Relaxed structures from a DFT study of N(CH3)2 adsorbed on Si-terminated tetragonal MoSi2(112) precovered with 15.7 Si per nm²

They can include metastable forms and reference structures, such as a clean host or a free molecule. Learned potentials proposed many of the starting structures, and made any amorphous part.

A slab (C2H6Mo32NSi106), relaxed in rev-vdW-DF2 with the first 64 atoms held:
147
Lattice="12.8556 0 0 -0.0108 12.8556 0 0 0 27.5" pbc="T T F"
Si 0.033 0.033 6
Si 6.461 0.033 6
Si 3.244 3.247 6
Si 9.672 3.247 6
Si 0.028 6.461 6
Si 6.456 6.461 6
Si 3.239 9.675 6
Si 9.667 9.675 6
Si 4.03 0.817 6.673
Si 10.458 0.817 6.673
Si 0.814 4.031 6.673
Si 7.242 4.031 6.673
Si 4.025 7.245 6.673
Si 10.453 7.245 6.673
Si 0.808 10.459 6.673
Si 7.236 10.459 6.673
Mo 1.63 1.631 7.321
Mo 8.058 1.631 7.321
Mo 4.841 4.845 7.321
Mo 11.269 4.845 7.321
Mo 1.624 8.059 7.321
Mo 8.052 8.059 7.321
Mo 4.836 11.273 7.321
Mo 11.263 11.273 7.321
Si 5.657 2.445 7.968
Si 12.085 2.445 7.968
Si 2.44 5.659 7.968
Si 8.868 5.659 7.968
Si 5.652 8.873 7.968
Si 12.079 8.873 7.968
Si 2.435 12.087 7.968
Si 8.863 12.087 7.968
Si 0.015 0.015 8.641
Si 6.443 0.015 8.641
Si 3.226 3.229 8.641
Si 9.654 3.229 8.641
Si 0.01 6.443 8.641
Si 6.438 6.443 8.641
Si 3.221 9.657 8.641
Si 9.649 9.657 8.641
Mo 4.042 0.829 9.289
Mo 10.47 0.829 9.289
Mo 0.826 4.043 9.289
Mo 7.253 4.043 9.289
Mo 4.037 7.257 9.289
Mo 10.465 7.257 9.289
Mo 0.82 10.471 9.289
Mo 7.248 10.471 9.289
Si 1.642 1.643 9.937
Si 8.069 1.643 9.937
Si 4.853 4.857 9.937
Si 11.281 4.857 9.937
Si 1.636 8.071 9.937
Si 8.064 8.071 9.937
Si 4.847 11.285 9.937
Si 11.275 11.285 9.937
Si 5.639 2.427 10.609
Si 12.066 2.427 10.609
Si 2.422 5.641 10.609
Si 8.85 5.641 10.609
Si 5.633 8.855 10.609
Si 12.061 8.855 10.609
Si 2.417 12.069 10.609
Si 8.845 12.069 10.609
Mo 0.029 0.016 11.247
Mo 6.452 6.435 11.249
Mo 6.437 0.031 11.276
Mo 3.222 3.235 11.303
Mo 9.671 3.248 11.275
Mo 0.011 6.449 11.317
Mo 3.232 9.666 11.28
Mo 9.658 9.67 11.34
Si 7.305 4.01 11.812
Si 4.06 0.83 11.924
Si 10.472 0.826 11.891
Si 0.818 4.017 11.893
Si 4.029 7.272 11.885
Si 10.487 7.29 11.938
Si 7.246 10.455 11.873
Si 0.832 10.52 11.968
Si 1.588 1.58 12.523
Si 4.723 4.875 12.496
Si 1.606 8.035 12.533
Si 8.012 8.003 12.524
Si 8.029 1.633 12.559
Si 4.852 11.247 12.606
Si 11.263 11.281 12.571
Si 11.292 4.803 12.672
Mo 5.658 2.485 13.203
Mo 2.376 5.645 13.225
Mo 5.659 8.771 13.193
Mo 8.738 12.107 13.198
Mo 12.043 2.328 13.261
Mo 8.912 5.697 13.276
Mo 2.49 12.051 13.284
Mo 12.132 8.909 13.363
Si 9.613 3.267 13.835
Si 3.299 9.596 13.84
Si 6.36 0.124 13.891
Si 12.816 6.408 13.94
Si 3.179 3.358 13.976
Si 6.616 4.884 13.971
Si 9.594 9.854 14.001
Si 10.786 0.325 14.413
Si 4.522 6.734 14.353
Si 7.028 10.532 14.445
Si 0.623 4.043 14.48
Si 0.723 0.62 14.644
Si 3.684 1.068 14.551
Si 10.498 7.26 14.633
Si 7.264 7.253 14.787
Si 0.598 10.921 14.761
Si 1.393 8.547 15.039
Si 7.466 2.529 15.072
Si 8.293 0.379 15.554
Si 4.944 3.37 15.641
Si 3.565 11.248 15.642
Si 2.208 6.441 15.736
Si 4.989 9.127 15.699
Si 11.244 9.939 15.69
Si 11.112 2.732 15.789
Si 9.546 4.758 15.793
Si 8.575 8.83 16.018
Si 5.683 12.373 16.202
Si 5.981 5.595 16.27
Si 11.324 12.189 16.526
Si 11.389 6.071 16.554
Si 0.433 3.325 16.729
Si 1.814 1.379 16.771
Si 4.222 7.127 16.846
Si 4.247 1.41 16.892
Si 1.811 10.266 16.949
Si 6.766 10.293 16.861
Si 7.627 3.963 17.069
Si 10.527 8.177 17.134
Si 9.891 1.081 17.165
Si 0.661 12.262 17.201
Si 0.701 5.525 17.394
H 0.455 8.003 18.697
N 1.016 5.992 19.018
C 0.918 7.372 19.471
H 1.667 4.069 19.593
H 1.914 7.797 19.697
C 1.634 5.096 19.985
H 2.67 5.408 20.218
H 0.298 7.438 20.383
H 1.059 5.088 20.928

A slab (C2H6Mo32NSi106), relaxed in rev-vdW-DF2 with the first 64 atoms held:
147
Lattice="12.8556 0 0 -0.0108 12.8556 0 0 0 27.5" pbc="T T F"
Si 0.033 0.033 6
Si 6.461 0.033 6
Si 3.244 3.247 6
Si 9.672 3.247 6
Si 0.028 6.461 6
Si 6.456 6.461 6
Si 3.239 9.675 6
Si 9.667 9.675 6
Si 4.03 0.817 6.673
Si 10.458 0.817 6.673
Si 0.814 4.031 6.673
Si 7.242 4.031 6.673
Si 4.025 7.245 6.673
Si 10.453 7.245 6.673
Si 0.808 10.459 6.673
Si 7.236 10.459 6.673
Mo 1.63 1.631 7.321
Mo 8.058 1.631 7.321
Mo 4.841 4.845 7.321
Mo 11.269 4.845 7.321
Mo 1.624 8.059 7.321
Mo 8.052 8.059 7.321
Mo 4.836 11.273 7.321
Mo 11.263 11.273 7.321
Si 5.657 2.445 7.968
Si 12.085 2.445 7.968
Si 2.44 5.659 7.968
Si 8.868 5.659 7.968
Si 5.652 8.873 7.968
Si 12.079 8.873 7.968
Si 2.435 12.087 7.968
Si 8.863 12.087 7.968
Si 0.015 0.015 8.641
Si 6.443 0.015 8.641
Si 3.226 3.229 8.641
Si 9.654 3.229 8.641
Si 0.01 6.443 8.641
Si 6.438 6.443 8.641
Si 3.221 9.657 8.641
Si 9.649 9.657 8.641
Mo 4.042 0.829 9.289
Mo 10.47 0.829 9.289
Mo 0.826 4.043 9.289
Mo 7.253 4.043 9.289
Mo 4.037 7.257 9.289
Mo 10.465 7.257 9.289
Mo 0.82 10.471 9.289
Mo 7.248 10.471 9.289
Si 1.642 1.643 9.937
Si 8.069 1.643 9.937
Si 4.853 4.857 9.937
Si 11.281 4.857 9.937
Si 1.636 8.071 9.937
Si 8.064 8.071 9.937
Si 4.847 11.285 9.937
Si 11.275 11.285 9.937
Si 5.639 2.427 10.609
Si 12.066 2.427 10.609
Si 2.422 5.641 10.609
Si 8.85 5.641 10.609
Si 5.633 8.855 10.609
Si 12.061 8.855 10.609
Si 2.417 12.069 10.609
Si 8.845 12.069 10.609
Mo 0.03 0.017 11.245
Mo 6.448 6.437 11.246
Mo 6.439 0.03 11.275
Mo 3.221 3.237 11.306
Mo 9.671 3.247 11.275
Mo 0.009 6.446 11.326
Mo 3.234 9.663 11.282
Mo 9.658 9.671 11.333
Si 7.301 4.011 11.812
Si 4.062 0.83 11.921
Si 10.472 0.825 11.892
Si 0.816 4.019 11.894
Si 4.027 7.272 11.888
Si 10.486 7.286 11.927
Si 7.248 10.457 11.872
Si 0.836 10.519 11.966
Si 1.592 1.577 12.526
Si 4.721 4.875 12.503
Si 1.604 8.036 12.54
Si 8.011 8.004 12.513
Si 8.029 1.634 12.562
Si 4.857 11.245 12.606
Si 11.264 11.281 12.567
Si 11.289 4.799 12.667
Mo 5.658 2.483 13.204
Mo 2.362 5.644 13.246
Mo 5.665 8.771 13.194
Mo 8.743 12.106 13.2
Mo 12.045 2.322 13.265
Mo 8.903 5.696 13.258
Mo 2.502 12.05 13.276
Mo 12.13 8.915 13.356
Si 9.611 3.261 13.834
Si 3.299 9.594 13.842
Si 6.36 0.12 13.89
Si 3.179 3.352 13.988
Si 6.62 4.878 13.979
Si 12.794 6.416 13.97
Si 9.601 9.852 13.997
Si 10.795 0.313 14.419
Si 4.546 6.727 14.351
Si 7.04 10.526 14.449
Si 3.709 1.054 14.545
Si 0.653 4.005 14.485
Si 0.727 0.606 14.637
Si 10.418 7.321 14.58
Si 0.572 10.937 14.731
Si 7.277 7.252 14.785
Si 7.463 2.536 15.077
Si 1.38 8.556 15.052
Si 8.286 0.386 15.557
Si 4.927 3.368 15.648
Si 3.568 11.246 15.642
Si 5.003 9.135 15.7
Si 11.23 9.935 15.712
Si 11.11 2.716 15.785
Si 9.575 4.768 15.756
Si 2.24 6.464 15.752
Si 8.611 8.817 16.037
Si 5.693 12.372 16.208
Si 6 5.575 16.276
Si 11.514 6.026 16.358
Si 11.263 12.191 16.553
Si 0.431 3.3 16.738
Si 1.811 1.358 16.778
Si 4.267 7.127 16.837
Si 4.244 1.4 16.889
Si 1.787 10.289 16.923
Si 6.787 10.291 16.862
Si 7.678 3.976 17.062
Si 10.586 8.092 17.099
Si 9.853 1.105 17.195
Si 0.621 12.266 17.173
Si 0.762 5.494 17.381
H 1.755 7.881 18.562
N 1.003 5.959 19.02
C 1.346 7.319 19.414
H 0.258 4.134 19.773
H 0.461 7.869 19.788
C 0.466 5.158 20.113
H 2.107 7.306 20.213
H 12.384 5.588 20.512
H 1.198 5.107 20.937

A slab (C2H6Mo32NSi106), relaxed in rev-vdW-DF2 with the first 64 atoms held:
147
Lattice="12.8556 0 0 -0.0108 12.8556 0 0 0 27.5" pbc="T T F"
Si 0.033 0.033 6
Si 6.461 0.033 6
Si 3.244 3.247 6
Si 9.672 3.247 6
Si 0.028 6.461 6
Si 6.456 6.461 6
Si 3.239 9.675 6
Si 9.667 9.675 6
Si 4.03 0.817 6.673
Si 10.458 0.817 6.673
Si 0.814 4.031 6.673
Si 7.242 4.031 6.673
Si 4.025 7.245 6.673
Si 10.453 7.245 6.673
Si 0.808 10.459 6.673
Si 7.236 10.459 6.673
Mo 1.63 1.631 7.321
Mo 8.058 1.631 7.321
Mo 4.841 4.845 7.321
Mo 11.269 4.845 7.321
Mo 1.624 8.059 7.321
Mo 8.052 8.059 7.321
Mo 4.836 11.273 7.321
Mo 11.263 11.273 7.321
Si 5.657 2.445 7.968
Si 12.085 2.445 7.968
Si 2.44 5.659 7.968
Si 8.868 5.659 7.968
Si 5.652 8.873 7.968
Si 12.079 8.873 7.968
Si 2.435 12.087 7.968
Si 8.863 12.087 7.968
Si 0.015 0.015 8.641
Si 6.443 0.015 8.641
Si 3.226 3.229 8.641
Si 9.654 3.229 8.641
Si 0.01 6.443 8.641
Si 6.438 6.443 8.641
Si 3.221 9.657 8.641
Si 9.649 9.657 8.641
Mo 4.042 0.829 9.289
Mo 10.47 0.829 9.289
Mo 0.826 4.043 9.289
Mo 7.253 4.043 9.289
Mo 4.037 7.257 9.289
Mo 10.465 7.257 9.289
Mo 0.82 10.471 9.289
Mo 7.248 10.471 9.289
Si 1.642 1.643 9.937
Si 8.069 1.643 9.937
Si 4.853 4.857 9.937
Si 11.281 4.857 9.937
Si 1.636 8.071 9.937
Si 8.064 8.071 9.937
Si 4.847 11.285 9.937
Si 11.275 11.285 9.937
Si 5.639 2.427 10.609
Si 12.066 2.427 10.609
Si 2.422 5.641 10.609
Si 8.85 5.641 10.609
Si 5.633 8.855 10.609
Si 12.061 8.855 10.609
Si 2.417 12.069 10.609
Si 8.845 12.069 10.609
Mo 0.029 0.035 11.291
Mo 6.449 0.029 11.275
Mo 3.209 3.23 11.298
Mo 9.672 3.24 11.287
Mo 6.449 6.436 11.254
Mo 0.017 6.456 11.279
Mo 3.238 9.655 11.272
Mo 9.663 9.676 11.344
Si 7.301 3.984 11.807
Si 10.457 0.839 11.925
Si 0.808 4.011 11.878
Si 4.034 7.282 11.883
Si 10.471 7.284 11.907
Si 7.248 10.467 11.878
Si 4.066 0.836 12.012
Si 0.831 10.481 11.951
Si 4.685 4.88 12.429
Si 1.629 8.024 12.526
Si 8.021 8.025 12.524
Si 1.592 1.63 12.596
Si 8.034 1.613 12.555
Si 4.861 11.235 12.614
Si 11.274 4.847 12.688
Si 11.257 11.306 12.66
Mo 5.677 2.53 13.169
Mo 2.385 5.604 13.214
Mo 8.862 5.695 13.237
Mo 5.665 8.775 13.203
Mo 2.468 12.019 13.236
Mo 8.739 12.106 13.241
Mo 12.019 2.388 13.315
Mo 12.108 8.866 13.363
Si 9.556 3.309 13.828
Si 6.517 5.07 13.839
Si 0.001 6.484 13.824
Si 3.29 9.613 13.836
Si 0.134 0.089 13.887
Si 6.284 0.131 13.87
Si 3.276 3.277 13.91
Si 9.616 9.783 14.05
Si 4.508 6.726 14.336
Si 0.548 4.253 14.453
Si 10.512 7.136 14.497
Si 7.09 10.473 14.46
Si 10.653 0.233 14.63
Si 2.93 1.053 14.823
Si 7.358 7.327 14.845
Si 0.479 10.8 14.86
Si 7.5 2.458 15.007
Si 1.404 8.537 15.036
Si 5.264 3.449 15.612
Si 3.524 11.287 15.631
Si 8.124 0.301 15.67
Si 2.132 6.383 15.709
Si 4.923 9.116 15.692
Si 9.322 4.804 15.816
Si 10.675 2.635 15.898
Si 11.124 9.877 15.942
Si 8.653 8.827 16.238
Si 5.803 12.31 16.208
Si 6.014 5.708 16.286
Si 0.034 3.139 16.513
Si 4.481 1.417 16.564
Si 1.527 1.3 16.711
Si 10.928 6.398 16.688
Si 4.14 7.103 16.827
Si 11.03 12.116 16.759
Si 6.724 10.205 16.867
Si 0.257 5.42 16.952
Si 1.803 10.217 17
Si 7.456 3.909 17.132
Si 0.444 12.13 17.092
Si 9.586 1.035 17.412
H 2.989 3.74 17.691
Si 10.44 8.465 17.791
N 3.065 1.616 17.905
C 3.075 2.989 18.49
H 3.187 12.456 18.586
C 3.181 0.616 19.005
H 4.019 3.157 19.032
H 2.226 3.104 19.18
H 4.117 0.792 19.558
H 2.326 0.71 19.691

A slab (Mo32Si106), relaxed in rev-vdW-DF2 with the first 64 atoms held:
138
Lattice="12.8556 0 0 -0.0108 12.8556 0 0 0 27.5" pbc="T T F"
Si 0.033 0.033 6
Si 6.461 0.033 6
Si 3.244 3.247 6
Si 9.672 3.247 6
Si 0.028 6.461 6
Si 6.456 6.461 6
Si 3.239 9.675 6
Si 9.667 9.675 6
Si 4.03 0.817 6.673
Si 10.458 0.817 6.673
Si 0.814 4.031 6.673
Si 7.242 4.031 6.673
Si 4.025 7.245 6.673
Si 10.453 7.245 6.673
Si 0.808 10.459 6.673
Si 7.236 10.459 6.673
Mo 1.63 1.631 7.321
Mo 8.058 1.631 7.321
Mo 4.841 4.845 7.321
Mo 11.269 4.845 7.321
Mo 1.624 8.059 7.321
Mo 8.052 8.059 7.321
Mo 4.836 11.273 7.321
Mo 11.263 11.273 7.321
Si 5.657 2.445 7.968
Si 12.085 2.445 7.968
Si 2.44 5.659 7.968
Si 8.868 5.659 7.968
Si 5.652 8.873 7.968
Si 12.079 8.873 7.968
Si 2.435 12.087 7.968
Si 8.863 12.087 7.968
Si 0.015 0.015 8.641
Si 6.443 0.015 8.641
Si 3.226 3.229 8.641
Si 9.654 3.229 8.641
Si 0.01 6.443 8.641
Si 6.438 6.443 8.641
Si 3.221 9.657 8.641
Si 9.649 9.657 8.641
Mo 4.042 0.829 9.289
Mo 10.47 0.829 9.289
Mo 0.826 4.043 9.289
Mo 7.253 4.043 9.289
Mo 4.037 7.257 9.289
Mo 10.465 7.257 9.289
Mo 0.82 10.471 9.289
Mo 7.248 10.471 9.289
Si 1.642 1.643 9.937
Si 8.069 1.643 9.937
Si 4.853 4.857 9.937
Si 11.281 4.857 9.937
Si 1.636 8.071 9.937
Si 8.064 8.071 9.937
Si 4.847 11.285 9.937
Si 11.275 11.285 9.937
Si 5.639 2.427 10.609
Si 12.066 2.427 10.609
Si 2.422 5.641 10.609
Si 8.85 5.641 10.609
Si 5.633 8.855 10.609
Si 12.061 8.855 10.609
Si 2.417 12.069 10.609
Si 8.845 12.069 10.609
Mo 0.034 0.031 11.235
Mo 6.447 6.437 11.245
Mo 6.443 0.03 11.276
Mo 3.213 3.233 11.292
Mo 9.672 3.24 11.285
Mo 0.014 6.451 11.283
Mo 3.23 9.662 11.28
Mo 9.664 9.67 11.352
Si 7.306 3.993 11.809
Si 4.058 0.828 11.918
Si 10.477 0.836 11.919
Si 0.813 4.01 11.885
Si 4.032 7.28 11.885
Si 10.473 7.274 11.914
Si 7.252 10.465 11.885
Si 0.832 10.518 11.958
Si 1.587 1.59 12.539
Si 4.693 4.874 12.46
Si 1.614 8.041 12.538
Si 8.013 8.008 12.532
Si 8.041 1.616 12.566
Si 4.863 11.238 12.619
Si 11.278 11.288 12.611
Si 11.281 4.821 12.701
Mo 5.644 2.491 13.182
Mo 2.376 5.633 13.214
Mo 8.865 5.68 13.241
Mo 5.661 8.774 13.201
Mo 8.745 12.097 13.234
Mo 12.042 2.346 13.32
Mo 2.507 12.055 13.258
Mo 12.109 8.874 13.381
Si 9.582 3.275 13.847
Si 0.004 6.473 13.836
Si 3.273 9.61 13.843
Si 6.334 0.115 13.887
Si 3.216 3.335 13.94
Si 6.537 4.981 13.893
Si 9.6 9.774 14.047
Si 4.511 6.732 14.337
Si 10.961 0.155 14.399
Si 3.723 1.065 14.527
Si 0.541 4.213 14.483
Si 10.505 7.143 14.505
Si 7.073 10.489 14.467
Si 0.755 0.601 14.605
Si 0.417 11.015 14.625
Si 7.338 7.293 14.848
Si 7.462 2.482 15.022
Si 1.324 8.638 15.085
Si 8.208 0.341 15.613
Si 3.51 11.263 15.64
Si 5.151 3.359 15.675
Si 2.12 6.476 15.684
Si 4.924 9.116 15.7
Si 9.346 4.767 15.821
Si 10.764 2.597 15.907
Si 11.124 9.882 15.914
Si 8.622 8.831 16.218
Si 5.686 12.366 16.221
Si 5.982 5.67 16.268
Si 0.138 3.149 16.642
Si 11.008 12.187 16.631
Si 10.906 6.407 16.704
Si 1.72 1.325 16.767
Si 4.14 7.098 16.822
Si 4.204 1.41 16.871
Si 0.251 5.448 16.861
Si 1.684 10.331 16.896
Si 6.714 10.259 16.852
Si 7.437 3.883 17.127
Si 0.426 12.263 17.079
Si 9.573 1.045 17.438
Si 10.417 8.495 17.778
